Relaxed structures from a DFT study of interstitial H near the interface of amorphous Al2O3 on amorphous InGaZnO4

They can include metastable forms and reference structures, such as a clean host or a free molecule. Learned potentials proposed many of the starting structures, and made any amorphous part.

A periodic cell (Al104Ga40HIn40O316Zn40, charge -1), relaxed in HSE06:
541
Lattice="11 11 0 -11 11 0 0 0 25.6374" pbc="T T T"
O 7.642 9.505 0.122
O -3.432 9.428 0.239
O 0.221 9.934 0.184
O 0.258 20.902 0.236
Ga -2.669 3.749 0.299
In 2.745 4.094 0.513
Ga -2.962 14.62 0.517
In 2.568 14.941 0.473
O -5.316 7.177 0.613
Zn -4.045 11.228 0.646
Zn 6.896 11.198 0.647
Zn 3.548 11.587 0.642
H -4.038 16.606 0.619
Zn -7.442 11.602 0.651
O 5.566 7.743 0.85
In -7.427 7.508 1.04
In -1.601 9.061 1.049
O -2.006 5.333 1.068
In -0.031 6.138 1.135
In 3.464 7.745 1.145
O 1.325 7.787 1.124
O -4.842 14.136 1.135
O -1.944 16.139 1.141
Ga 5.683 16.299 1.051
In -0.044 17.106 1.143
O 1.394 18.706 1.117
In -1.597 20.071 1.058
O 5.853 14.215 1.168
O 3.832 16.382 1.274
O 3.871 5.61 1.379
Ga 5.689 5.932 1.361
O -1.859 2.695 1.605
Zn 0.069 2.896 1.599
O -7.654 9.845 1.562
O 3.261 9.914 1.641
O 3.071 13.219 1.641
O -7.879 13.299 1.622
Zn -0.093 13.915 1.563
O 0.428 0.95 1.737
O 0.395 11.944 1.706
O -1.96 13.557 1.721
Zn -9.525 9.653 1.815
Zn 1.374 9.828 1.81
O 0.96 4.508 2.185
O 0.923 15.444 2.186
O 5.807 11.278 2.318
O -5.152 11.287 2.364
O -1.34 7.528 2.522
O -2.212 10.545 2.495
O 8.816 10.551 2.515
O -1.376 18.512 2.537
Ga -5.123 13.118 2.571
Ga 5.826 13.096 2.561
O -4.619 5.57 2.838
Zn -2.551 5.806 2.922
Zn -2.575 16.786 2.902
O -6.716 7.71 3.045
Ga -0.679 11.344 3.065
Ga 10.39 11.294 3.086
O -4.636 16.823 3.148
O 4.278 7.807 3.182
In -6.712 9.897 3.432
Ga 2.857 13.028 3.436
Ga -8.109 13.067 3.422
Zn -2.122 2.862 3.499
O 0.371 9.765 3.507
In 4.27 9.938 3.502
O 0.413 20.71 3.486
Zn -2.141 13.884 3.612
O 1.083 6.744 3.719
O 1.054 17.707 3.7
O 7.186 13.047 3.805
Ga -0.244 7.997 3.941
O -3.839 13.074 3.903
O -6.356 13.727 3.853
O 4.624 13.658 3.881
Ga 1.372 4.902 3.974
Zn 4.997 15.671 3.952
Ga 1.364 15.867 3.956
Ga -0.267 18.966 3.964
In -3.642 10.899 4.138
O -8.073 11.381 4.099
Zn -5.982 15.739 4.104
In 7.431 10.935 4.187
O 2.901 11.379 4.191
Zn 2.869 18.135 4.239
O -1.699 4.554 4.258
Zn 2.883 7.158 4.33
In -5.002 7.32 4.267
O -1.755 15.612 4.299
O 1.669 3.03 4.36
O -4.987 9.369 4.418
O 1.676 14.013 4.388
O -0.868 1.46 4.489
In 6.023 7.472 4.501
O 5.993 9.52 4.547
O -0.871 12.471 4.509
O 3.222 16.196 4.549
O 3.212 5.215 4.614
O -3.12 6.906 4.994
Zn -9.369 10.201 5.004
Zn 1.566 10.203 5.043
O -8.018 8.843 5.11
O 2.912 8.858 5.224
O -3.116 18.019 5.248
O -2.272 10.084 5.516
Ga -5.275 13.407 5.503
Ga 5.728 13.424 5.512
O 6.172 15.228 5.51
O 8.785 10.089 5.563
O -4.825 15.213 5.621
Zn 0.137 2.974 5.658
O -0.394 8.119 5.738
Zn 0.156 13.947 5.695
O -0.328 19.119 5.763
O 0.848 4.923 5.891
In -2.763 5.016 5.944
O 0.869 15.903 5.879
O -4.468 11.847 5.95
O 6.667 11.957 6.005
In -2.75 16.089 6.02
O -5.938 6.845 6.12
O 4.998 6.862 6.23
In 2.786 4.049 6.392
In 2.805 15.036 6.354
In -2.373 8.232 6.547
In -1.242 11.544 6.5
In 9.799 11.569 6.521
O -6.864 13.335 6.576
O 4.162 13.33 6.586
Zn 0.26 6.556 6.72
O -10.143 10.752 6.717
Zn 0.319 17.534 6.726
In -2.252 19.286 6.723
O 0.792 10.748 6.753
In -7.117 8.31 6.917
O -1.257 2.625 7.043
In 3.8 8.318 7.011
Zn -8.254 11.948 7.101
Zn 2.77 11.942 7.108
O -1.249 13.602 7.061
O 1.49 2.548 7.189
O 1.518 13.533 7.195
O -6.852 10.397 7.302
O 4.177 10.416 7.34
Zn -5.371 5.409 7.38
O -1.631 6.323 7.365
Zn -5.365 16.396 7.436
O -1.519 17.306 7.453
O 1.771 18.697 7.605
O 1.687 7.702 7.668
In -4.631 10.823 7.688
In 6.379 10.843 7.698
O -3.575 4.439 7.776
O -3.942 8.819 7.817
O -3.54 15.466 7.846
O 7.089 8.864 7.896
Ga 0.796 9.329 7.949
Ga 0.844 20.304 7.887
O 3.978 4.493 8.035
O 3.987 15.504 7.997
O -2.568 11.435 8.163
O 8.461 11.441 8.192
In -2.907 13.569 8.527
In 8.086 13.572 8.506
Ga -6.59 13.718 8.562
Ga 4.414 13.734 8.559
O -0.854 20.035 8.6
O -0.879 9.084 8.701
O -4.916 12.905 8.664
O 6.082 12.907 8.674
In 0.242 3.04 8.81
In 0.255 14.014 8.812
Zn -2.461 5.53 9.008
O -6.793 8.332 9.025
O 4.181 8.357 9.089
O -7.667 12.171 9.111
O 3.331 12.196 9.129
Zn -2.377 16.501 9.063
Ga -7.118 10.222 9.19
Ga 3.89 10.256 9.232
O -5.076 6.113 9.278
O 5.892 6.131 9.311
O -9.03 9.77 9.344
O 1.971 9.793 9.364
O -0.034 1.11 9.547
O -1.565 3.812 9.635
Zn 2.229 7.63 9.634
In -4.705 8.143 9.647
O -0.045 12.106 9.581
Zn 2.265 18.597 9.573
In 6.284 8.152 9.679
O -1.538 14.774 9.665
O -5.306 10.392 9.795
O 5.688 10.418 9.844
O 1.652 3.908 10.033
In -1.639 10.923 9.999
In 9.361 10.973 10.04
O 1.67 14.903 10.017
Zn -9.333 11.519 10.127
Zn 1.662 11.532 10.149
Ga -1.005 18.908 10.123
O -2.682 7.065 10.239
Ga -1.027 7.92 10.189
O -2.659 18.056 10.242
Ga 4.678 5.291 10.38
O 0.473 6.946 10.444
O -6.495 14.432 10.389
O 4.521 14.448 10.377
Ga 4.706 16.303 10.373
O 0.495 17.933 10.395
Zn -4.868 12.252 10.562
Zn 6.125 12.284 10.575
O -2.916 12.497 10.606
O 8.077 12.54 10.613
O 3.197 6.424 10.787
O 3.226 17.435 10.765
Ga 2.852 3.026 11.198
Ga 2.871 14.029 11.19
O -1.272 9.384 11.35
O -1.243 20.377 11.287
In 1.192 5.338 11.631
In 1.187 16.324 11.602
In -1.801 2.878 11.734
O -8.828 12.413 11.715
O 2.188 12.424 11.725
In -1.797 13.83 11.746
O -7.615 9.367 11.86
O 3.382 9.353 11.866
O -5.555 5.94 12.034
O 5.432 5.928 12.043
Zn -3.46 6.284 11.985
Ga -6.774 7.525 11.987
Ga 4.22 7.511 11.996
O -5.103 8.489 11.961
O 5.891 8.477 11.959
Zn -3.459 17.259 11.972
O -5.747 12.216 12.249
O -0.056 3.711 12.28
O 5.239 12.227 12.257
O -0.048 14.684 12.266
O -2.894 4.528 12.406
Zn -6.001 10.331 12.416
Zn 5.001 10.333 12.394
O -2.886 15.505 12.396
O 2.833 4.255 12.534
O 2.843 15.271 12.513
O -0.874 1.089 12.769
O -0.863 12.081 12.811
Ga 0.947 1.261 13.066
Ga -1.206 8.945 13.148
Ga 0.959 12.271 13.072
Ga -1.206 19.928 13.087
O -2.7 7.755 13.235
O -2.704 18.755 13.202
Ga -8.713 9.115 13.343
Zn 4.354 4.888 13.445
Ga 2.29 9.106 13.352
Zn 4.354 15.904 13.438
O 0.542 19.275 13.418
O 3.264 7.348 13.531
O 0.544 8.283 13.457
O 3.268 18.357 13.518
O 0.592 16.611 13.64
O 0.595 5.624 13.672
Ga -5.059 13.03 13.706
Ga 5.935 13.039 13.707
Ga -4.311 8.437 13.777
Ga 6.687 8.431 13.765
O -3.21 13.174 13.79
O 7.784 13.185 13.787
O -9.475 10.744 13.933
O 1.558 10.754 13.924
O -5.121 14.834 14.033
O 5.872 14.842 14.033
Al 0.068 4.003 14.072
Al -3.245 4.057 14.067
O -4.753 10.185 14.084
O 6.248 10.18 14.072
Al -3.237 15.047 14.062
Al 0.067 14.993 14.051
O 1.011 2.53 14.339
O 1.033 13.543 14.341
O -1.507 9.932 14.644
O 9.487 9.935 14.572
Al 0.65 17.977 14.645
Al 0.65 6.989 14.687
O -1.556 3.815 14.845
In -1.69 12.06 14.805
In 9.306 12.067 14.778
O -1.547 14.811 14.84
O -3.525 5.578 15.042
O -3.522 16.57 15.033
O -7.896 9.225 15.118
O 3.126 9.224 15.122
O -5.259 7.6 15.222
O 5.75 7.595 15.22
Al -7.354 7.502 15.331
Al 3.655 7.497 15.339
O 4.136 5.688 15.359
O -5.68 12.444 15.386
O 5.323 12.443 15.386
O 4.132 16.695 15.35
O -0.801 18.229 15.589
O -0.79 7.24 15.653
Al -9.062 10.424 15.679
Al 1.97 10.441 15.661
Al -4.812 10.927 15.686
Al 6.19 10.921 15.673
O 1.976 17.77 15.738
O 3.08 3.395 15.848
Al -5.165 5.677 15.823
O 1.987 6.769 15.769
O 3.084 14.406 15.849
Al -5.159 16.665 15.822
Al -1.173 19.964 16.021
Al 1.407 2.519 16.089
O 0.675 4.262 16.099
Al 2.459 5.04 16.097
Al -2.362 6.493 16.066
Al -1.163 8.976 16.121
Al 1.415 13.526 16.091
O 0.677 15.269 16.111
Al 2.456 16.05 16.09
Al -2.357 17.48 16.058
O -3.174 11.312 16.23
O 7.832 11.305 16.213
O -8.769 11.992 16.321
O 2.262 12.004 16.315
O -0.475 1.87 16.446
O -2.82 8.242 16.365
O 8.196 8.242 16.355
O 0.492 9.667 16.367
O -0.456 12.875 16.449
Al -6.401 13.751 16.428
Al 4.605 13.76 16.418
O 0.446 20.653 16.388
Al -1.174 3.568 16.663
Al -1.16 14.576 16.666
O -5.475 9.743 16.795
O 5.539 9.737 16.791
O -5.241 15.086 16.787
O 5.756 15.095 16.778
Al -4.497 8.206 16.927
Al 6.52 8.204 16.923
O -2.067 5.135 17.195
O -2.905 13.803 17.233
O 8.079 13.799 17.239
O -2.056 16.137 17.192
O -7.04 7.658 17.285
O 3.968 7.653 17.3
O -4.323 17.376 17.349
O -4.339 6.377 17.359
Al -3.708 4.316 17.62
Al -3.695 15.314 17.618
O -8.294 10.145 17.685
O 2.744 10.164 17.694
Al -6.823 9.305 17.835
Al 4.199 9.3 17.842
Al 7.906 12.143 17.768
Al -3.095 12.155 17.779
O 2.526 5.199 17.866
O -6.725 12.911 17.929
O 4.309 12.936 17.932
O 2.524 16.219 17.854
O 1.53 2.572 18.067
Al 1 9.585 18.071
Al 2.648 12.058 18.141
O 1.543 13.575 18.063
Al 0.965 20.564 18.103
Al -8.386 12.038 18.154
Al 2.723 6.869 18.327
Al 2.741 17.875 18.339
O -0.682 3.506 18.497
O 1.368 7.949 18.545
O -0.823 9.091 18.502
O -0.674 14.505 18.505
Al 1.153 4.298 18.64
O -4.513 11.54 18.636
O 6.493 11.523 18.636
Al 1.162 15.307 18.631
O 1.372 18.929 18.571
O -0.804 20.078 18.607
Al -0.116 1.788 18.656
O -4.269 8.481 18.702
O 6.745 8.481 18.699
O -1.661 11.813 18.745
Al -0.098 12.791 18.661
O -10.142 11.2 18.835
O 0.881 11.197 18.831
O 9.326 11.806 18.752
O 0.12 5.741 18.878
O 0.118 16.731 18.923
Al -3.791 6.777 19.139
Al -3.794 17.768 19.14
Al -1.541 5.045 19.203
O -3.521 4.735 19.326
O -2.052 6.834 19.312
Al -0.301 7.433 19.255
O -3.524 15.722 19.328
Al -1.535 16.024 19.258
Al -0.309 18.421 19.303
O -2.06 17.808 19.351
Al -5.907 12.491 19.465
Al 5.137 12.506 19.464
O -6.46 9.333 19.608
O 4.552 9.336 19.626
Al -1.513 10.295 19.63
Al 9.482 10.301 19.665
Al 6.386 9.944 19.783
Al -4.625 9.954 19.774
O 3.42 6.741 19.947
O -7.686 11.859 19.889
O 3.344 11.888 19.874
O 3.491 17.731 19.934
O 1.877 4.238 20.35
O -5.038 6.371 20.342
O 5.905 6.368 20.284
O 1.937 15.235 20.306
O -5.07 13.798 20.439
O 6.01 13.792 20.448
O 0.447 1.916 20.451
O -3.001 10.163 20.475
O 7.991 10.167 20.5
O 0.48 12.911 20.454
Al -6.141 7.756 20.719
Al 4.833 7.751 20.72
Al -10.034 11.198 20.727
Al 1.001 11.18 20.708
O -8.967 9.742 20.835
O -5.455 11.32 20.843
Al -4.863 15.618 20.765
Al 6.169 15.616 20.789
O -1.229 4.715 20.932
O 2.109 9.73 20.853
Al -7.264 10.426 20.949
Al 3.778 10.49 20.924
O 5.571 11.346 20.864
O 0.125 7.471 20.977
O -0.534 10.348 21.047
O -1.207 15.659 20.985
O 0.095 18.462 21.023
Al 2.939 5.475 21.073
Al 2.974 16.475 21.05
O -0.574 21.386 21.101
O -4.781 8.758 21.406
O 6.209 8.759 21.414
Al 1.36 14.009 21.449
Al 1.29 3.001 21.484
O 4.394 15.559 21.637
O 4.371 4.605 21.694
Al 0.048 5.786 21.796
Al 1.682 8.147 21.774
Al -4.44 12.607 21.786
Al 6.627 12.658 21.808
Al 0.085 16.764 21.849
Al 1.648 19.173 21.768
O 3.639 8.128 22.041
O -7.363 8.299 21.974
Al -3.413 9.603 22.104
Al 7.586 9.598 22.124
O 1.872 17.329 22.125
O 1.803 6.26 22.168
O -2.81 13.294 22.184
O 8.282 13.354 22.249
O -3.812 15.928 22.206
O -3.804 4.85 22.302
Al -2.107 4.21 22.398
Al -2.204 15.121 22.361
O 1.025 11.432 22.505
O -10.004 11.463 22.534
O 2.736 13.409 22.463
O -8.332 13.47 22.529
O 0.41 3.971 22.633
O 0.649 15.066 22.624
O -7.157 10.924 22.747
O 3.874 10.912 22.732
Al -0.387 10.225 22.838
O -4.048 11.054 22.949
Al -6.856 14.349 22.932
Al 4.158 14.345 22.906
Al -0.407 21.229 22.879
O 9.035 9.035 22.989
O -1.942 9.065 22.953
O 7.007 11.113 22.966
O -1.222 5.948 23.067
O -5.47 13.267 23.081
O 5.624 13.374 23.117
O -1.151 16.943 23.132
O 0.756 8.839 23.25
Al 2.479 11.829 23.281
Al -8.54 11.851 23.307
O 0.753 19.855 23.28
O -5.965 6.47 23.562
Al -6.854 7.937 23.606
Al -4.427 5.761 23.697
Al -1.727 7.466 23.745
Al 4.169 7.888 23.685
Al -5.66 10.864 23.72
Al 5.368 10.857 23.689
Al -2.236 12.744 23.81
Al -4.38 16.638 23.772
Al -1.727 18.432 23.792
O 5.109 6.457 23.887
Al 8.718 12.731 23.866
O -1.571 14.446 23.975
O 5.41 9.148 24.139
O -0.966 11.518 24.103
O -1.676 3.558 24.203
O -3.423 7.163 24.172
O -5.645 9.142 24.232
O 9.983 11.509 24.168
Al 0.132 3.903 24.335
Al 0.105 14.953 24.267
O -3.402 18.085 24.294
O -6.87 14.494 24.696
O 4.07 14.46 24.671
O -4.091 15.148 24.661
O 2.826 19.044 24.743
O 2.816 8.116 24.77
O 2.136 11.545 24.942
Al -5.164 13.645 24.941
Al 1.019 8.428 24.996
O -8.862 11.527 24.965
Al 5.736 13.65 25.013
Al 1.037 19.385 25.011
O -4.31 4.609 25.09
O 1.057 5.097 25.23
O -0.737 7.655 25.208
Al -4.457 8.217 25.169
Al 6.549 8.257 25.157
O -5.789 11.817 25.224
O 5.204 11.806 25.199
O -3.387 12.764 25.153
O 7.517 12.964 25.173
O 1.008 16.128 25.217
O 0.524 2.525 25.318
O 0.563 13.588 25.323
O -0.735 18.65 25.257
Al 0.415 11.761 25.438
Al 0.429 0.725 25.491
